Relaxed structures from a DFT study of gaseous Rh(CO)(NH3); name: ammine(carbonyl)rhodium

They can include metastable forms and fragments. An ion may have rearranged or come apart. Learned potentials proposed many of the starting structures.

The neutral form of Rh(CO)(NH3) (1 C, 3 H, 1 N, 1 O and 1 Rh atoms, doublet), relaxed in ωB97X-D3(BJ):
7
pbc="F F F"
Rh -0.364 -0.331 0.519
C -1.277 -1.207 1.851
O -1.843 -1.756 2.681
N 0.734 0.695 -1.065
H 0.308 0.528 -1.97
H 1.695 0.374 -1.109
H 0.748 1.697 -0.907

The cation of Rh(CO)(NH3) (1 C, 3 H, 1 N, 1 O and 1 Rh atoms, charge +1, triplet), relaxed in ωB97X-D3(BJ):
7
pbc="F F F"
Rh -0.339 -0.315 0.496
C -1.322 -1.247 1.93
O -1.881 -1.777 2.745
N 0.739 0.697 -1.079
H 0.328 0.542 -1.997
H 1.708 0.393 -1.147
H 0.767 1.707 -0.947

The anion of Rh(CO)(NH3) (1 C, 3 H, 1 N, 1 O and 1 Rh atoms, charge -1, singlet), relaxed in ωB97X-D3(BJ):
7
pbc="F F F"
Rh -0.411 -0.398 0.393
C -1.45 -1.41 1.391
O -2.144 -2.087 2.058
N 0.866 0.842 -0.831
H 0.519 0.795 -1.782
H 1.807 0.472 -0.763
H 0.815 1.787 -0.466
